Relaxed structures: KGaSnS4

Biaxial strain was applied to KGaSnS4 in the (001) plane. Positive strain is tensile. Indices refer to the conventional cell of the ordered crystal (I-4). The atoms and the rest of the lattice relaxed, so that the only stress is the imposed one.

KGaSnS4 (I-4), relaxed in PBEsol (our DFT code):
{"group": "I-4", "cell": {"a": 6.735, "c": 8.596}, "sites": [["Ga", "2d", 0, 0.5, 0.75], ["K", "2a", 0, 0, 0], ["S", "8g", 0.18, 0.7615, 0.6546], ["Sn", "2b", 0, 0, 0.5]]}

KGaSnS4 (I-4), relaxed in LDA (Quantum ESPRESSO):
{"group": "I-4", "cell": {"a": 6.641, "c": 8.324}, "sites": [["Ga", "2d", 0, 0.5, 0.75], ["K", "2a", 0, 0, 0], ["S", "8g", 0.186, 0.763, 0.6581], ["Sn", "2b", 0, 0, 0.5]]}

KGaSnS4 (I-4), relaxed in TM (VASP):
{"group": "I-4", "cell": {"a": 6.732, "c": 8.275}, "sites": [["Ga", "2d", 0, 0.5, 0.75], ["K", "2a", 0, 0, 0], ["S", "8g", 0.1846, 0.7649, 0.6592], ["Sn", "2b", 0, 0, 0.5]]}

KGaSnS4 (I-4), relaxed in rev-vdW-DF2 (CP2K):
{"group": "I-4", "cell": {"a": 6.773, "c": 8.59}, "sites": [["Ga", "2d", 0, 0.5, 0.75], ["K", "2a", 0, 0, 0], ["S", "8g", 0.1859, 0.7647, 0.6588], ["Sn", "2b", 0, 0, 0.5]]}

KGaSnS4 (I-4), -1.5% biaxial strain in the (001) plane, relaxed in r2SCAN (our DFT code):
{"group": "I-4", "cell": {"a": 6.673, "c": 8.836}, "sites": [["Ga", "2d", 0, 0.5, 0.75], ["K", "2a", 0, 0, 0], ["S", "8g", 0.1802, 0.762, 0.6525], ["Sn", "2b", 0, 0, 0.5]]}

KGaSnS4 (I-4), -1.5% biaxial strain in the (001) plane, relaxed in PBEsol (our DFT code):
{"group": "I-4", "cell": {"a": 6.634, "c": 8.751}, "sites": [["Ga", "2d", 0, 0.5, 0.75], ["K", "2a", 0, 0, 0], ["S", "8g", 0.184, 0.7633, 0.6551], ["Sn", "2b", 0, 0, 0.5]]}

KGaSnS4 (I-4), -1.5% biaxial strain in the (001) plane, relaxed in LDA (Quantum ESPRESSO):
{"group": "I-4", "cell": {"a": 6.542, "c": 8.472}, "sites": [["Ga", "2d", 0, 0.5, 0.75], ["K", "2a", 0, 0, 0], ["S", "8g", 0.19, 0.7652, 0.6589], ["Sn", "2b", 0, 0, 0.5]]}

KGaSnS4 (I-4), -1.5% biaxial strain in the (001) plane, relaxed in TM (VASP):
{"group": "I-4", "cell": {"a": 6.631, "c": 8.437}, "sites": [["Ga", "2d", 0, 0.5, 0.75], ["K", "2a", 0, 0, 0], ["S", "8g", 0.1885, 0.7672, 0.6599], ["Sn", "2b", 0, 0, 0.5]]}

KGaSnS4 (I-4), -1.5% biaxial strain in the (001) plane, relaxed in rev-vdW-DF2 (CP2K):
{"group": "I-4", "cell": {"a": 6.671, "c": 8.733}, "sites": [["Ga", "2d", 0, 0.5, 0.75], ["K", "2a", 0, 0, 0], ["S", "8g", 0.1899, 0.7666, 0.6593], ["Sn", "2b", 0, 0, 0.5]]}

KGaSnS4 (I-4), -0.75% biaxial strain in the (001) plane, relaxed in r2SCAN (our DFT code):
{"group": "I-4", "cell": {"a": 6.723, "c": 8.755}, "sites": [["Ga", "2d", 0, 0.5, 0.75], ["K", "2a", 0, 0, 0], ["S", "8g", 0.1783, 0.7612, 0.6522], ["Sn", "2b", 0, 0, 0.5]]}

KGaSnS4 (I-4), -0.75% biaxial strain in the (001) plane, relaxed in PBEsol (our DFT code):
{"group": "I-4", "cell": {"a": 6.684, "c": 8.671}, "sites": [["Ga", "2d", 0, 0.5, 0.75], ["K", "2a", 0, 0, 0], ["S", "8g", 0.182, 0.7624, 0.6549], ["Sn", "2b", 0, 0, 0.5]]}

KGaSnS4 (I-4), -0.75% biaxial strain in the (001) plane, relaxed in LDA (Quantum ESPRESSO):
{"group": "I-4", "cell": {"a": 6.591, "c": 8.395}, "sites": [["Ga", "2d", 0, 0.5, 0.75], ["K", "2a", 0, 0, 0], ["S", "8g", 0.188, 0.7641, 0.6585], ["Sn", "2b", 0, 0, 0.5]]}

KGaSnS4 (I-4), -0.75% biaxial strain in the (001) plane, relaxed in TM (VASP):
{"group": "I-4", "cell": {"a": 6.681, "c": 8.33}, "sites": [["Ga", "2d", 0, 0.5, 0.75], ["K", "2a", 0, 0, 0], ["S", "8g", 0.1868, 0.7661, 0.6599], ["Sn", "2b", 0, 0, 0.5]]}

KGaSnS4 (I-4), -0.75% biaxial strain in the (001) plane, relaxed in rev-vdW-DF2 (CP2K):
{"group": "I-4", "cell": {"a": 6.722, "c": 8.659}, "sites": [["Ga", "2d", 0, 0.5, 0.75], ["K", "2a", 0, 0, 0], ["S", "8g", 0.1879, 0.7657, 0.6591], ["Sn", "2b", 0, 0, 0.5]]}

KGaSnS4 (I-4), +0.75% biaxial strain in the (001) plane, relaxed in r2SCAN (our DFT code):
{"group": "I-4", "cell": {"a": 6.825, "c": 8.608}, "sites": [["Ga", "2d", 0, 0.5, 0.75], ["K", "2a", 0, 0, 0], ["S", "8g", 0.1743, 0.7595, 0.6517], ["Sn", "2b", 0, 0, 0.5]]}

KGaSnS4 (I-4), +0.75% biaxial strain in the (001) plane, relaxed in PBEsol (our DFT code):
{"group": "I-4", "cell": {"a": 6.785, "c": 8.526}, "sites": [["Ga", "2d", 0, 0.5, 0.75], ["K", "2a", 0, 0, 0], ["S", "8g", 0.1779, 0.7607, 0.6543], ["Sn", "2b", 0, 0, 0.5]]}

KGaSnS4 (I-4), +0.75% biaxial strain in the (001) plane, relaxed in LDA (Quantum ESPRESSO):
{"group": "I-4", "cell": {"a": 6.691, "c": 8.257}, "sites": [["Ga", "2d", 0, 0.5, 0.75], ["K", "2a", 0, 0, 0], ["S", "8g", 0.1839, 0.762, 0.6577], ["Sn", "2b", 0, 0, 0.5]]}

KGaSnS4 (I-4), +0.75% biaxial strain in the (001) plane, relaxed in TM (VASP):
{"group": "I-4", "cell": {"a": 6.782, "c": 8.226}, "sites": [["Ga", "2d", 0, 0.5, 0.75], ["K", "2a", 0, 0, 0], ["S", "8g", 0.1824, 0.7639, 0.6587], ["Sn", "2b", 0, 0, 0.5]]}

KGaSnS4 (I-4), +0.75% biaxial strain in the (001) plane, relaxed in rev-vdW-DF2 (CP2K):
{"group": "I-4", "cell": {"a": 6.824, "c": 8.524}, "sites": [["Ga", "2d", 0, 0.5, 0.75], ["K", "2a", 0, 0, 0], ["S", "8g", 0.1838, 0.7638, 0.6586], ["Sn", "2b", 0, 0, 0.5]]}

KGaSnS4 (I-4), +1.5% biaxial strain in the (001) plane, relaxed in r2SCAN (our DFT code):
{"group": "I-4", "cell": {"a": 6.876, "c": 8.541}, "sites": [["Ga", "2d", 0, 0.5, 0.75], ["K", "2a", 0, 0, 0], ["S", "8g", 0.1723, 0.7588, 0.6514], ["Sn", "2b", 0, 0, 0.5]]}

KGaSnS4 (I-4), +1.5% biaxial strain in the (001) plane, relaxed in PBEsol (our DFT code):
{"group": "I-4", "cell": {"a": 6.836, "c": 8.46}, "sites": [["Ga", "2d", 0, 0.5, 0.75], ["K", "2a", 0, 0, 0], ["S", "8g", 0.1758, 0.7599, 0.654], ["Sn", "2b", 0, 0, 0.5]]}

KGaSnS4 (I-4), +1.5% biaxial strain in the (001) plane, relaxed in LDA (Quantum ESPRESSO):
{"group": "I-4", "cell": {"a": 6.741, "c": 8.193}, "sites": [["Ga", "2d", 0, 0.5, 0.75], ["K", "2a", 0, 0, 0], ["S", "8g", 0.1817, 0.7611, 0.6573], ["Sn", "2b", 0, 0, 0.5]]}

KGaSnS4 (I-4), +1.5% biaxial strain in the (001) plane, relaxed in TM (VASP):
{"group": "I-4", "cell": {"a": 6.833, "c": 8.161}, "sites": [["Ga", "2d", 0, 0.5, 0.75], ["K", "2a", 0, 0, 0], ["S", "8g", 0.1803, 0.7628, 0.6582], ["Sn", "2b", 0, 0, 0.5]]}

KGaSnS4 (I-4), +1.5% biaxial strain in the (001) plane, relaxed in rev-vdW-DF2 (CP2K):
{"group": "I-4", "cell": {"a": 6.874, "c": 8.463}, "sites": [["Ga", "2d", 0, 0.5, 0.75], ["K", "2a", 0, 0, 0], ["S", "8g", 0.1817, 0.7629, 0.6582], ["Sn", "2b", 0, 0, 0.5]]}

KGaSnS4 (I-4), +1.5% biaxial strain in the (001) plane, other dimensions held, relaxed in r2SCAN (our DFT code):
{"group": "I-4", "cell": {"a": 6.876, "c": 8.679}, "sites": [["Ga", "2d", 0, 0.5, 0.75], ["K", "2a", 0, 0, 0], ["S", "8g", 0.1708, 0.7582, 0.6501], ["Sn", "2b", 0, 0, 0.5]]}

KGaSnS4 (I-4), +1.5% biaxial strain in the (001) plane, other dimensions held, relaxed in PBEsol (our DFT code):
{"group": "I-4", "cell": {"a": 6.836, "c": 8.596}, "sites": [["Ga", "2d", 0, 0.5, 0.75], ["K", "2a", 0, 0, 0], ["S", "8g", 0.1743, 0.7593, 0.6526], ["Sn", "2b", 0, 0, 0.5]]}

KGaSnS4 (I-4), +1.5% biaxial strain in the (001) plane, other dimensions held, relaxed in LDA (Quantum ESPRESSO):
{"group": "I-4", "cell": {"a": 6.741, "c": 8.324}, "sites": [["Ga", "2d", 0, 0.5, 0.75], ["K", "2a", 0, 0, 0], ["S", "8g", 0.1804, 0.7605, 0.6559], ["Sn", "2b", 0, 0, 0.5]]}

KGaSnS4 (I-4), +1.5% biaxial strain in the (001) plane, other dimensions held, relaxed in TM (VASP):
{"group": "I-4", "cell": {"a": 6.833, "c": 8.275}, "sites": [["Ga", "2d", 0, 0.5, 0.75], ["K", "2a", 0, 0, 0], ["S", "8g", 0.1791, 0.7624, 0.657], ["Sn", "2b", 0, 0, 0.5]]}

KGaSnS4 (I-4), +1.5% biaxial strain in the (001) plane, other dimensions held, relaxed in rev-vdW-DF2 (CP2K):
{"group": "I-4", "cell": {"a": 6.874, "c": 8.59}, "sites": [["Ga", "2d", 0, 0.5, 0.75], ["K", "2a", 0, 0, 0], ["S", "8g", 0.1805, 0.7623, 0.657], ["Sn", "2b", 0, 0, 0.5]]}
